Relaxed structures from a DFT study of the step Si2H6(g) → SiH3* + SiH3* (at the two atoms of one dimer (bare Si and bare Si)) on otherwise H-covered Si0.5Ge0.5(001)-2×1

They can include metastable forms, forms that only their symmetry keeps from distorting, and reference structures, such as a clean host or a free molecule. Many lattices were held, and may come from another functional. Learned potentials proposed many of the starting structures, and made any amorphous part.

A slab (55 Ge, 52 H and 59 Si atoms), relaxed in r2SCAN+rVV10 with the first 64 atoms held:
166
Lattice="15.6879 0 0 0 15.6879 0 0 0 22" pbc="T T F"
H 1.961 0.828 4.782
H 5.883 0.79 4.75
H 9.805 0.828 4.782
H 13.727 0.79 4.75
H 1.961 3.094 4.782
H 5.883 3.132 4.75
H 9.805 3.094 4.782
H 13.727 3.132 4.75
H 1.961 4.75 4.782
H 5.883 4.75 4.782
H 9.805 4.712 4.75
H 13.727 4.712 4.75
H 1.961 7.016 4.782
H 5.883 7.016 4.782
H 9.805 7.054 4.75
H 13.727 7.054 4.75
H 1.961 8.634 4.75
H 5.883 8.634 4.75
H 9.805 8.634 4.75
H 13.727 8.672 4.782
H 13.727 10.938 4.782
H 1.961 10.976 4.75
H 5.883 10.976 4.75
H 9.805 10.976 4.75
H 1.961 12.594 4.782
H 5.883 12.594 4.782
H 9.805 12.556 4.75
H 13.727 12.594 4.782
H 1.961 14.86 4.782
H 5.883 14.86 4.782
H 9.805 14.898 4.75
H 13.727 14.86 4.782
Si 1.961 1.961 5.75
Ge 5.883 1.961 5.75
Si 9.805 1.961 5.75
Ge 13.727 1.961 5.75
Si 1.961 5.883 5.75
Si 5.883 5.883 5.75
Ge 9.805 5.883 5.75
Ge 13.727 5.883 5.75
Ge 1.961 9.805 5.75
Ge 5.883 9.805 5.75
Ge 9.805 9.805 5.75
Si 13.727 9.805 5.75
Si 1.961 13.727 5.75
Si 5.883 13.727 5.75
Ge 9.805 13.727 5.75
Si 13.727 13.727 5.75
Si 0 1.961 7.137
Ge 3.922 1.961 7.137
Si 7.844 1.961 7.137
Ge 11.766 1.961 7.137
Ge 0 5.883 7.137
Si 3.922 5.883 7.137
Ge 7.844 5.883 7.137
Ge 11.766 5.883 7.137
Ge 0 9.805 7.137
Si 3.922 9.805 7.137
Si 7.844 9.805 7.137
Si 11.766 9.805 7.137
Ge 0 13.727 7.137
Ge 3.922 13.727 7.137
Si 7.844 13.727 7.137
Si 11.766 13.727 7.137
Si 7.842 0.002 8.478
Si 15.654 0.032 8.509
Ge 7.809 3.895 8.53
Si 11.822 3.919 8.525
Ge 15.63 3.891 8.539
Si 3.945 3.951 8.484
Ge 3.922 7.848 8.513
Si 15.684 7.846 8.517
Ge 7.837 7.873 8.541
Ge 11.787 7.877 8.541
Ge 3.932 11.733 8.535
Si 7.849 11.763 8.474
Si 11.773 11.766 8.472
Si 15.673 11.763 8.518
Ge 3.921 0.001 8.566
Ge 11.797 15.656 8.558
Si 1.905 0.024 9.827
Ge 1.989 3.902 9.828
Ge 9.839 3.884 9.833
Si 1.928 7.877 9.816
Si 1.925 11.738 9.816
Si 9.808 11.771 9.773
Si 9.768 15.671 9.824
Si 9.811 7.888 9.857
Si 13.769 0.001 9.976
Ge 5.836 3.926 9.997
Si 13.695 3.889 9.986
Ge 5.875 7.858 10.019
Ge 13.774 7.864 9.991
Ge 5.931 11.757 9.977
Ge 13.719 11.774 9.95
Ge 5.925 15.685 9.987
Si 1.941 9.808 11.134
Si 9.797 9.844 11.123
Ge 1.94 13.722 11.135
Si 9.78 13.71 11.101
Si 1.967 1.935 11.165
Si 9.794 1.91 11.155
Ge 1.949 5.919 11.167
Ge 9.82 5.905 11.17
Si 13.717 1.945 11.352
Ge 13.764 5.853 11.43
Si 13.766 9.823 11.403
Si 13.765 13.752 11.366
Ge 5.842 1.957 11.47
Ge 5.88 5.89 11.479
Ge 5.889 9.816 11.495
Ge 5.902 13.717 11.466
Ge 0.076 1.99 12.646
Ge 11.669 1.964 12.648
Si 0.115 9.807 12.63
Ge 11.676 9.788 12.63
Ge 11.673 13.732 12.59
Si 3.746 1.94 12.691
Ge 7.974 1.929 12.721
Si 0.127 5.899 12.712
Ge 11.681 5.892 12.745
Si 3.743 9.8 12.66
Si 8.024 9.828 12.678
Si 0.076 13.691 12.652
Si 3.783 13.716 12.677
Si 8.018 13.699 12.666
Ge 3.791 5.924 12.771
Ge 7.982 5.916 12.764
Si 0.682 3.95 13.911
Si 11.086 3.904 13.936
Si 0.705 7.879 13.872
Si 3.112 7.916 13.926
Si 8.635 7.921 13.936
Si 11.039 7.876 13.939
Si 0.668 11.749 13.852
Ge 3.122 11.76 13.902
Si 8.602 11.77 13.885
Ge 11.048 11.771 13.907
Si 8.594 15.618 13.91
Ge 0.665 15.652 13.914
Ge 3.166 15.661 13.933
Ge 11.036 15.669 13.927
Ge 3.126 3.888 13.961
Ge 8.648 3.908 14.009
H 0.123 11.729 15.242
H 11.655 3.839 15.313
H 0.126 3.919 15.295
H 0.168 7.917 15.263
H 3.599 7.982 15.334
H 8.06 11.781 15.274
H 11.623 11.806 15.342
H 8.055 15.586 15.301
H 3.66 3.842 15.411
H 3.652 11.739 15.354
H 11.614 15.63 15.36
H 0.106 15.664 15.355
H 3.704 15.663 15.381
H 8.115 3.877 15.46
H 6.296 7.811 16.054
Si 7.775 7.952 16.105
Si 11.881 7.964 16.112
H 13.356 8.139 16.078
H 11.565 6.703 16.832
H 8.111 9.221 16.8
H 8.334 6.819 16.888
H 11.282 9.099 16.861

A slab (55 Ge, 52 H and 59 Si atoms), relaxed in rev-vdW-DF2 with the first 64 atoms held:
166
Lattice="15.6879 0 0 0 15.6879 0 0 0 22" pbc="T T F"
H 1.961 0.828 4.782
H 5.883 0.79 4.75
H 9.805 0.828 4.782
H 13.727 0.79 4.75
H 1.961 3.094 4.782
H 5.883 3.132 4.75
H 9.805 3.094 4.782
H 13.727 3.132 4.75
H 1.961 4.75 4.782
H 5.883 4.75 4.782
H 9.805 4.712 4.75
H 13.727 4.712 4.75
H 1.961 7.016 4.782
H 5.883 7.016 4.782
H 9.805 7.054 4.75
H 13.727 7.054 4.75
H 1.961 8.634 4.75
H 5.883 8.634 4.75
H 9.805 8.634 4.75
H 13.727 8.672 4.782
H 13.727 10.938 4.782
H 1.961 10.976 4.75
H 5.883 10.976 4.75
H 9.805 10.976 4.75
H 1.961 12.594 4.782
H 5.883 12.594 4.782
H 9.805 12.556 4.75
H 13.727 12.594 4.782
H 1.961 14.86 4.782
H 5.883 14.86 4.782
H 9.805 14.898 4.75
H 13.727 14.86 4.782
Si 1.961 1.961 5.75
Ge 5.883 1.961 5.75
Si 9.805 1.961 5.75
Ge 13.727 1.961 5.75
Si 1.961 5.883 5.75
Si 5.883 5.883 5.75
Ge 9.805 5.883 5.75
Ge 13.727 5.883 5.75
Ge 1.961 9.805 5.75
Ge 5.883 9.805 5.75
Ge 9.805 9.805 5.75
Si 13.727 9.805 5.75
Si 1.961 13.727 5.75
Si 5.883 13.727 5.75
Ge 9.805 13.727 5.75
Si 13.727 13.727 5.75
Si 0 1.961 7.137
Ge 3.922 1.961 7.137
Si 7.844 1.961 7.137
Ge 11.766 1.961 7.137
Ge 0 5.883 7.137
Si 3.922 5.883 7.137
Ge 7.844 5.883 7.137
Ge 11.766 5.883 7.137
Ge 0 9.805 7.137
Si 3.922 9.805 7.137
Si 7.844 9.805 7.137
Si 11.766 9.805 7.137
Ge 0 13.727 7.137
Ge 3.922 13.727 7.137
Si 7.844 13.727 7.137
Si 11.766 13.727 7.137
Si 7.852 0.002 8.492
Si 15.653 0.04 8.531
Si 3.941 3.957 8.5
Si 0.003 7.846 8.543
Ge 3.914 7.848 8.54
Si 7.859 11.763 8.487
Si 11.765 11.766 8.485
Si 15.677 11.762 8.545
Ge 3.913 0.001 8.606
Ge 7.808 3.889 8.562
Si 11.825 3.919 8.553
Ge 15.627 3.885 8.571
Ge 7.843 7.878 8.574
Ge 11.782 7.883 8.574
Ge 3.926 11.727 8.566
Ge 11.794 15.65 8.593
Si 9.808 11.772 9.812
Si 1.89 0.029 9.881
Ge 1.998 3.896 9.887
Ge 9.846 3.877 9.893
Si 1.922 7.882 9.871
Si 9.811 7.895 9.923
Si 1.917 11.735 9.87
Si 9.757 15.668 9.878
Si 13.778 0.002 10.017
Ge 5.822 3.925 10.045
Si 13.688 3.883 10.029
Ge 13.783 7.868 10.037
Ge 5.943 11.752 10.019
Ge 13.714 11.776 9.985
Ge 5.939 15.683 10.032
Ge 5.871 7.861 10.073
Si 1.965 1.927 11.248
Si 9.788 1.898 11.235
Si 1.937 9.81 11.204
Si 9.796 9.857 11.192
Ge 1.932 13.722 11.212
Si 9.774 13.705 11.163
Ge 1.953 5.925 11.253
Ge 9.823 5.907 11.26
Si 13.714 1.942 11.401
Si 13.774 13.757 11.417
Ge 13.771 5.847 11.497
Si 13.775 9.829 11.465
Ge 5.909 13.713 11.544
Ge 5.832 1.955 11.55
Ge 5.881 5.889 11.562
Ge 5.891 9.819 11.581
Ge 0.058 1.998 12.736
Ge 11.678 1.965 12.734
Si 0.11 9.808 12.709
Si 3.732 9.799 12.748
Ge 11.686 9.785 12.714
Si 0.058 13.683 12.741
Ge 11.682 13.733 12.661
Si 3.735 1.932 12.791
Ge 7.971 1.923 12.831
Si 0.124 5.902 12.813
Si 8.035 9.833 12.771
Si 3.784 13.714 12.77
Si 8.029 13.692 12.757
Ge 3.794 5.931 12.897
Ge 7.981 5.922 12.888
Ge 11.696 5.897 12.859
Si 0.654 3.957 14.033
Si 0.684 7.888 13.978
Si 3.097 7.935 14.049
Si 0.637 11.745 13.957
Ge 3.11 11.759 14.017
Si 8.6 11.77 13.997
Ge 11.064 11.775 14.026
Ge 0.634 15.645 14.036
Si 8.59 15.6 14.028
Ge 11.051 15.664 14.049
Ge 3.116 3.876 14.097
Si 11.115 3.899 14.064
Si 8.642 7.942 14.058
Si 11.05 7.887 14.064
Ge 3.165 15.654 14.062
Ge 8.659 3.903 14.159
H 0.067 11.718 15.349
H 11.715 3.817 15.441
H 0.068 3.922 15.418
H 0.122 7.938 15.373
H 8.033 11.783 15.391
H 8.029 15.553 15.424
H 3.592 8.027 15.466
H 3.658 11.731 15.485
H 11.664 11.82 15.474
H 11.657 15.611 15.493
H 0.045 15.652 15.489
H 3.727 15.656 15.524
H 3.664 3.809 15.563
H 8.117 3.865 15.63
H 6.25 7.882 16.142
Si 7.743 7.982 16.225
Si 11.917 7.986 16.24
H 13.405 8.147 16.189
H 8.103 9.243 16.946
H 11.593 6.719 16.97
H 8.261 6.815 17.006
H 11.331 9.138 16.995

A slab (55 Ge, 52 H and 59 Si atoms), relaxed in PBEsol with the first 64 atoms held:
166
Lattice="15.6879 0 0 0 15.6879 0 0 0 22" pbc="T T F"
H 1.961 0.828 4.782
H 5.883 0.79 4.75
H 9.805 0.828 4.782
H 13.727 0.79 4.75
H 1.961 3.094 4.782
H 5.883 3.132 4.75
H 9.805 3.094 4.782
H 13.727 3.132 4.75
H 1.961 4.75 4.782
H 5.883 4.75 4.782
H 9.805 4.712 4.75
H 13.727 4.712 4.75
H 1.961 7.016 4.782
H 5.883 7.016 4.782
H 9.805 7.054 4.75
H 13.727 7.054 4.75
H 1.961 8.634 4.75
H 5.883 8.634 4.75
H 9.805 8.634 4.75
H 13.727 8.672 4.782
H 13.727 10.938 4.782
H 1.961 10.976 4.75
H 5.883 10.976 4.75
H 9.805 10.976 4.75
H 1.961 12.594 4.782
H 5.883 12.594 4.782
H 9.805 12.556 4.75
H 13.727 12.594 4.782
H 1.961 14.86 4.782
H 5.883 14.86 4.782
H 9.805 14.898 4.75
H 13.727 14.86 4.782
Si 1.961 1.961 5.75
Ge 5.883 1.961 5.75
Si 9.805 1.961 5.75
Ge 13.727 1.961 5.75
Si 1.961 5.883 5.75
Si 5.883 5.883 5.75
Ge 9.805 5.883 5.75
Ge 13.727 5.883 5.75
Ge 1.961 9.805 5.75
Ge 5.883 9.805 5.75
Ge 9.805 9.805 5.75
Si 13.727 9.805 5.75
Si 1.961 13.727 5.75
Si 5.883 13.727 5.75
Ge 9.805 13.727 5.75
Si 13.727 13.727 5.75
Si 0 1.961 7.137
Ge 3.922 1.961 7.137
Si 7.844 1.961 7.137
Ge 11.766 1.961 7.137
Ge 0 5.883 7.137
Si 3.922 5.883 7.137
Ge 7.844 5.883 7.137
Ge 11.766 5.883 7.137
Ge 0 9.805 7.137
Si 3.922 9.805 7.137
Si 7.844 9.805 7.137
Si 11.766 9.805 7.137
Ge 0 13.727 7.137
Ge 3.922 13.727 7.137
Si 7.844 13.727 7.137
Si 11.766 13.727 7.137
Si 7.845 0.002 8.477
Si 15.652 0.035 8.511
Ge 7.808 3.893 8.538
Si 11.826 3.919 8.53
Ge 15.626 3.889 8.547
Si 3.946 3.953 8.484
Ge 3.92 7.848 8.517
Si 15.685 7.846 8.521
Ge 7.838 7.875 8.549
Ge 11.788 7.879 8.549
Ge 3.932 11.731 8.542
Si 7.852 11.763 8.473
Si 11.772 11.766 8.471
Si 15.672 11.762 8.523
Ge 3.919 0.001 8.577
Ge 11.799 15.654 8.567
Si 1.898 0.026 9.836
Ge 1.992 3.899 9.839
Ge 9.844 3.881 9.848
Si 1.926 7.88 9.826
Si 1.922 11.736 9.826
Si 9.809 11.77 9.777
Si 9.764 15.668 9.833
Si 9.812 7.892 9.873
Si 13.774 0.001 9.985
Ge 5.831 3.926 10.007
Si 13.692 3.886 9.997
Ge 5.872 7.859 10.031
Ge 13.779 7.865 10.002
Ge 5.937 11.756 9.985
Ge 13.717 11.775 9.956
Ge 5.932 15.684 9.995
Si 1.939 9.809 11.148
Si 9.797 9.849 11.138
Ge 1.937 13.722 11.149
Si 9.778 13.707 11.111
Si 1.966 1.932 11.183
Si 9.793 1.903 11.171
Ge 1.949 5.922 11.184
Ge 9.823 5.908 11.192
Si 13.716 1.942 11.361
Ge 13.767 5.85 11.445
Si 13.77 9.826 11.414
Si 13.769 13.753 11.374
Ge 5.838 1.955 11.487
Ge 5.879 5.89 11.499
Ge 5.89 9.817 11.513
Ge 5.905 13.715 11.483
Si 0.115 9.808 12.641
Ge 11.68 9.787 12.645
Ge 11.675 13.732 12.598
Si 3.742 1.938 12.71
Ge 7.974 1.925 12.741
Ge 0.071 1.991 12.664
Ge 11.671 1.962 12.663
Si 0.128 5.9 12.733
Si 3.739 9.8 12.673
Si 8.027 9.829 12.695
Si 0.073 13.689 12.667
Si 3.782 13.716 12.692
Si 8.021 13.695 12.681
Ge 3.787 5.927 12.798
Ge 7.982 5.92 12.793
Ge 11.686 5.895 12.772
Si 0.681 3.951 13.93
Si 0.702 7.884 13.887
Si 3.102 7.924 13.946
Si 0.668 11.748 13.863
Ge 3.117 11.76 13.918
Si 8.606 11.769 13.899
Ge 11.047 11.773 13.925
Ge 0.664 15.648 13.935
Si 8.597 15.611 13.925
Ge 11.035 15.666 13.947
Ge 3.12 3.884 13.986
Ge 8.652 3.904 14.035
Si 11.086 3.901 13.955
Si 8.642 7.929 13.961
Si 11.038 7.881 13.965
Ge 3.163 15.659 13.955
H 11.66 3.832 15.346
H 0.12 3.918 15.327
H 0.149 7.928 15.288
H 0.119 11.726 15.266
H 8.062 11.778 15.304
H 8.055 15.576 15.33
H 3.598 7.997 15.367
H 3.646 11.737 15.385
H 11.623 11.808 15.374
H 11.616 15.623 15.394
H 0.1 15.659 15.389
H 3.702 15.661 15.418
H 3.654 3.833 15.451
H 8.123 3.872 15.502
H 6.29 7.835 16.088
Si 7.785 7.969 16.135
Si 11.879 7.97 16.143
H 13.372 8.119 16.109
H 8.131 9.25 16.835
H 11.54 6.704 16.874
H 8.344 6.822 16.926
H 11.294 9.129 16.895
